Relaxed structures from a DFT study of these cases:
- tetrakis(dimethylamido)molybdenum adsorbed on a full inhibitor layer of bis(dimethylamino)dimethylsilane (bound by SiMe2(NMe2)2 → SiC6H17N2* + ½ H2; 2.0 per nm²) on bare Mo(110)
- the reaction Mo(NMe2)4 → C8H23MoN4* + H* (by C-H scission; Mo(NMe2)4 = tetrakis(dimethylamido)molybdenum) at a full inhibitor layer of bis(dimethylamino)dimethylsilane (bound by SiMe2(NMe2)2 → SiC6H17N2* + ½ H2; 2.0 per nm²) on bare Mo(110)
- the reaction Mo(NMe2)4 → Mo(NMe2)3* + NMe2* (Mo(NMe2)4 = tetrakis(dimethylamido)molybdenum) at a full inhibitor layer of bis(dimethylamino)dimethylsilane (bound by SiMe2(NMe2)2 → SiC6H17N2* + ½ H2; 2.0 per nm²) on bare Mo(110)
- the reaction [C6H17N2Si]* + Mo(NMe2)4 → NMe2* + [C6H17N2Si]Mo(NMe2)3* (Mo(NMe2)4 = tetrakis(dimethylamido)molybdenum) at a full inhibitor layer of bis(dimethylamino)dimethylsilane (bound by SiMe2(NMe2)2 → SiC6H17N2* + ½ H2; 2.0 per nm²) on bare Mo(110)
- tetrakis(dimethylamido)molybdenum adsorbed on a full inhibitor layer of bis(dimethylamino)dimethylsilane (bound by SiMe2(NMe2)2 → SiC6H17N2* + ½ H2; 2.0 per nm²), less one molecule per cell, on bare Mo(110)
- the reaction Mo(NMe2)4 → Mo(NMe2)3* + NMe2* (Mo(NMe2)4 = tetrakis(dimethylamido)molybdenum) at a full inhibitor layer of bis(dimethylamino)dimethylsilane (bound by SiMe2(NMe2)2 → SiC6H17N2* + ½ H2; 2.0 per nm²), less one molecule per cell, on bare Mo(110)

They can include metastable forms and reference structures, such as a clean host or a free molecule. Learned potentials proposed many of the starting structures, and made any amorphous part.

A slab (C20H58Mo89N8Si2), relaxed in r2SCAN+rVV10 with the first 44 atoms held:
177
Lattice="12.9631 0 0 -6.1003 11.8623 0 0 0 27.5" pbc="T T F"
Mo 6.482 0 6
Mo 9.15 0.539 6
Mo 11.819 1.078 6
Mo 1.525 1.618 6
Mo 4.194 2.157 6
Mo 6.863 2.696 6
Mo 9.532 3.235 6
Mo -0.762 3.774 6
Mo 1.906 4.314 6
Mo 4.575 4.853 6
Mo 7.244 5.392 6
Mo -3.05 5.931 6
Mo -0.381 6.47 6
Mo 2.288 7.01 6
Mo 4.957 7.549 6
Mo 7.625 8.088 6
Mo -2.669 8.627 6
Mo 0 9.166 6
Mo 2.669 9.706 6
Mo 5.338 10.245 6
Mo -4.957 10.784 6
Mo -2.288 11.323 6
Mo 0 0 8.223
Mo 2.669 0.539 8.223
Mo 5.338 1.078 8.223
Mo 8.007 1.618 8.223
Mo 10.676 2.157 8.223
Mo 0.381 2.696 8.223
Mo 3.05 3.235 8.223
Mo 5.719 3.774 8.223
Mo 8.388 4.314 8.223
Mo -1.906 4.853 8.223
Mo 0.763 5.392 8.223
Mo 3.431 5.931 8.223
Mo 6.1 6.47 8.223
Mo 8.769 7.01 8.223
Mo -1.525 7.549 8.223
Mo 1.144 8.088 8.223
Mo 3.813 8.627 8.223
Mo 6.482 9.166 8.223
Mo -3.813 9.706 8.223
Mo -1.144 10.245 8.223
Mo 1.525 10.784 8.223
Mo 4.194 11.323 8.223
Mo 11.809 1.068 10.443
Mo 4.202 2.152 10.446
Mo 6.864 2.705 10.447
Mo -0.756 3.774 10.446
Mo -0.364 6.453 10.446
Mo 5.338 10.241 10.432
Mo -4.98 10.785 10.424
Mo 6.485 0.026 10.455
Mo 9.149 0.534 10.462
Mo 1.54 1.619 10.461
Mo 9.523 3.226 10.458
Mo 1.925 4.335 10.493
Mo 4.556 4.818 10.488
Mo 7.238 5.391 10.463
Mo -3.029 5.934 10.472
Mo 2.293 7.019 10.476
Mo 4.937 7.531 10.476
Mo 7.627 8.091 10.454
Mo -2.657 8.615 10.472
Mo -0.009 9.162 10.479
Mo 2.674 9.719 10.465
Mo -2.296 11.31 10.465
Mo 2.658 0.482 12.538
Mo 5.37 1.084 12.548
Mo 10.685 2.147 12.556
Mo 0.337 2.676 12.555
Mo 5.666 3.795 12.613
Mo 8.383 4.309 12.583
Mo -1.921 4.899 12.574
Mo 0.723 5.395 12.614
Mo 6.114 6.447 12.579
Mo 8.727 6.971 12.601
Mo 1.097 8.06 12.584
Mo 3.885 8.622 12.64
Mo 6.501 9.15 12.579
Mo -3.822 9.668 12.608
Mo -1.09 10.297 12.611
Mo 1.553 10.781 12.609
Mo 6.842 11.81 12.562
Mo 8.043 1.661 12.697
Mo 3.048 3.171 12.745
Mo -1.576 7.626 12.723
Mo 4.176 11.346 12.654
Mo 3.381 5.963 12.866
C -2.2 9.187 14.38
N 3.498 7.565 14.493
H 1.585 8.6 14.529
H -3.259 9.657 14.495
H -1.568 10.145 14.545
H 1.901 10.712 14.638
C 3.025 10.902 14.561
N 2.566 2.47 14.813
H 0.449 2.81 14.791
H -0.086 4.685 14.931
H 3.139 0.427 15.026
H 0.97 1.113 15.011
H 8.25 3.883 15.006
Mo 3.175 4.502 14.987
H 3.433 9.996 15.02
H 5.515 7.354 15.093
H 8.605 7.56 15.147
C 2.225 7.897 15.13
H 4.45 1.617 15.228
N 8.26 1.78 15.165
H 6.282 2.498 15.227
H 5.662 11.075 15.224
C 1.211 2.158 15.25
H 9.859 3.166 15.283
H 6.432 0.739 15.401
C 3.401 1.427 15.423
H 6.336 5.321 15.399
H 1.654 7.009 15.382
C 8.802 3.093 15.543
C 4.553 7.653 15.513
C 6.877 1.699 15.678
H 8.775 5.902 15.737
Si 9.219 0.391 15.804
C 0.185 4.992 15.95
H 4.661 8.685 15.88
C 8.833 6.955 16.036
H 2.38 8.487 16.043
N 1.618 5.062 16.131
H -0.297 5.963 16.116
N 10.845 0.842 16.218
Si -2.067 8.786 16.223
H -4.671 9.909 16.151
C 5.687 11.593 16.189
H 12.799 0.109 16.333
H 1.097 2.299 16.337
N 4.685 4.358 16.272
C 5.995 4.959 16.372
H 4.327 7.014 16.375
H 0.187 7.882 16.367
H 0.217 9.636 16.388
H 3.236 1.364 16.509
H 8.666 3.292 16.618
H -0.286 4.276 16.646
N -2.824 7.274 16.564
H 6.725 4.234 16.748
H 6.847 1.808 16.77
H 8.027 7.147 16.764
C -0.303 8.757 16.778
H 5.503 10.857 16.993
H 5.997 5.799 17.084
N -2.784 10.134 17.07
C -4.224 10.281 17.079
H -4.49 11.342 17.165
H 1.322 11.301 17.313
C 11.059 1.619 17.432
H -0.898 2.052 17.422
C 2.331 11.7 17.426
H 10.348 2.439 17.517
H 3.368 3.274 17.52
C 4.396 3.638 17.503
C 1.887 5.587 17.463
H 5.068 2.777 17.634
H -2.59 5.462 17.594
H 2.952 5.736 17.629
H 1.388 6.554 17.618
C -2.544 6.544 17.782
H 2.954 10.899 17.841
H -0.184 8.741 17.863
H -4.703 9.756 17.923
H -1.096 10.792 18.14
H 8.392 0.633 18.176
H 1.507 4.903 18.239
H -1.542 6.77 18.152
C -2.182 10.774 18.221
H 10.977 1.002 18.342
H -2.524 11.815 18.292
H 4.532 4.291 18.378
H -3.265 6.77 18.584
H -2.447 10.286 19.174

A slab (C12H34Mo88N4Si2), relaxed in r2SCAN+rVV10 with the first 44 atoms held:
140
Lattice="12.9631 0 0 -6.1003 11.8623 0 0 0 25" pbc="T T F"
Mo 6.482 0 6
Mo 9.15 0.539 6
Mo 11.819 1.078 6
Mo 1.525 1.618 6
Mo 4.194 2.157 6
Mo 6.863 2.696 6
Mo 9.532 3.235 6
Mo -0.762 3.774 6
Mo 1.906 4.314 6
Mo 4.575 4.853 6
Mo 7.244 5.392 6
Mo -3.05 5.931 6
Mo -0.381 6.47 6
Mo 2.288 7.01 6
Mo 4.957 7.549 6
Mo 7.625 8.088 6
Mo -2.669 8.627 6
Mo 0 9.166 6
Mo 2.669 9.706 6
Mo 5.338 10.245 6
Mo -4.957 10.784 6
Mo -2.288 11.323 6
Mo 0 0 8.223
Mo 2.669 0.539 8.223
Mo 5.338 1.078 8.223
Mo 8.007 1.618 8.223
Mo 10.676 2.157 8.223
Mo 0.381 2.696 8.223
Mo 3.05 3.235 8.223
Mo 5.719 3.774 8.223
Mo 8.388 4.314 8.223
Mo -1.906 4.853 8.223
Mo 0.763 5.392 8.223
Mo 3.431 5.931 8.223
Mo 6.1 6.47 8.223
Mo 8.769 7.01 8.223
Mo -1.525 7.549 8.223
Mo 1.144 8.088 8.223
Mo 3.813 8.627 8.223
Mo 6.482 9.166 8.223
Mo -3.813 9.706 8.223
Mo -1.144 10.245 8.223
Mo 1.525 10.784 8.223
Mo 4.194 11.323 8.223
Mo 6.864 2.702 10.446
Mo -0.379 6.452 10.439
Mo 5.355 10.235 10.44
Mo -4.974 10.794 10.443
Mo 6.491 0.018 10.453
Mo 9.165 0.548 10.476
Mo 11.815 1.077 10.472
Mo 1.531 1.617 10.461
Mo 4.2 2.152 10.452
Mo 9.524 3.226 10.472
Mo -0.783 3.766 10.472
Mo 1.906 4.306 10.457
Mo 4.571 4.85 10.461
Mo 7.249 5.395 10.456
Mo -3.04 5.936 10.477
Mo 2.276 7.008 10.458
Mo 4.945 7.543 10.466
Mo 7.629 8.093 10.47
Mo -2.667 8.621 10.471
Mo -0.005 9.158 10.467
Mo 2.668 9.713 10.455
Mo -2.287 11.318 10.462
Mo 2.686 0.555 12.57
Mo 5.323 1.08 12.598
Mo 0.405 2.71 12.575
Mo 3.041 3.245 12.617
Mo 5.681 3.8 12.554
Mo 8.402 4.316 12.595
Mo -1.908 4.861 12.594
Mo 0.743 5.402 12.6
Mo 3.404 5.925 12.603
Mo 6.08 6.458 12.596
Mo 8.722 6.96 12.631
Mo 1.144 8.061 12.586
Mo 3.822 8.597 12.588
Mo 6.498 9.14 12.574
Mo -3.801 9.683 12.613
Mo -1.084 10.294 12.609
Mo 1.556 10.729 12.63
Mo 4.156 11.308 12.598
Mo -6.09 11.844 12.589
Mo 7.99 1.653 12.652
Mo 10.748 2.115 12.743
Mo -1.562 7.599 12.678
C -2.128 9.156 14.329
H -3.188 9.552 14.552
H -1.51 10.101 14.56
C 3.065 10.952 14.586
H 1.967 10.711 14.708
H 8.73 6.459 14.836
H 5.713 11.383 14.788
H 0.001 0.886 14.996
N 7.983 1.755 15.032
H 8.884 3.679 14.997
N 10.929 1.455 15.12
H 3.533 10.108 15.114
H 5.876 1.786 15.174
H 6.583 0.172 15.328
C 12.007 0.457 15.335
H 7.127 3.664 15.264
Si 9.351 0.68 15.499
C 8.065 3.153 15.504
H -2.207 5.253 15.543
C 6.719 1.218 15.597
H -0.743 3.04 15.624
H 8.374 8.052 15.588
H 0.233 7.057 15.694
C 8.766 7.055 15.792
H 0.615 8.754 15.851
C 11.289 2.596 15.988
H 10.522 3.355 15.958
Si -1.811 8.411 16.048
N -2.87 7.081 16.339
C -0.02 7.959 16.256
H 12.119 0.207 16.399
C -2.34 5.752 16.519
H 8.061 6.538 16.457
H -1.793 11.591 16.468
H 8.22 3.209 16.591
H 6.692 1.331 16.689
H -4.125 10.495 16.892
H 11.43 2.269 17.026
H -1.373 5.769 17.021
H -0.378 10.635 16.959
H 9.933 5.149 17.124
N -2.197 9.633 17.226
C -1.42 10.856 17.203
H 0.24 7.814 17.308
C 9.279 0.464 17.363
C -3.572 9.876 17.621
H 2.319 11.71 17.634
H -4.1 8.931 17.746
H 4.068 11.803 17.723
H 9.204 1.404 17.915
H -1.435 11.337 18.189
H -3.596 10.403 18.581
